Relaxed crystal structures

BaZrTe3 (P63/mmc), relaxed in r2SCAN+rVV10:
{"group": "P6_3/mmc", "cell": {"a": 7.741, "c": 6.645}, "sites": [["Ba", "2d", "1/3", "2/3", 0.75], ["Zr", "2a", 0, 0, 0], ["Te", "6h", 0.1764, 0.3528, 0.25]]}

BaZrPo3 (Pnma), relaxed in r2SCAN+rVV10:
{"group": "Pnma", "cell": {"a": 9.907, "b": 4.392, "c": 16.483}, "sites": [["Ba", "4c", 0.0688, 0.25, 0.1739], ["Zr", "4c", 0.3399, 0.25, 0.9429], ["Po", "4c", 0.2105, 0.25, 0.7842], ["Po", "4c", 0.3393, 0.25, 0.5056], ["Po", "4c", 0.4673, 0.25, 0.1103]]}

MgHfS3 (R-3), relaxed in r2SCAN+rVV10:
{"group": "R-3", "cell": {"a": 6.389, "c": 17.495}, "sites": [["Mg", "6c", 0, 0, 0.3509], ["Hf", "6c", 0, 0, 0.1573], ["S", "18f", 0.3182, 0.0126, 0.25]]}
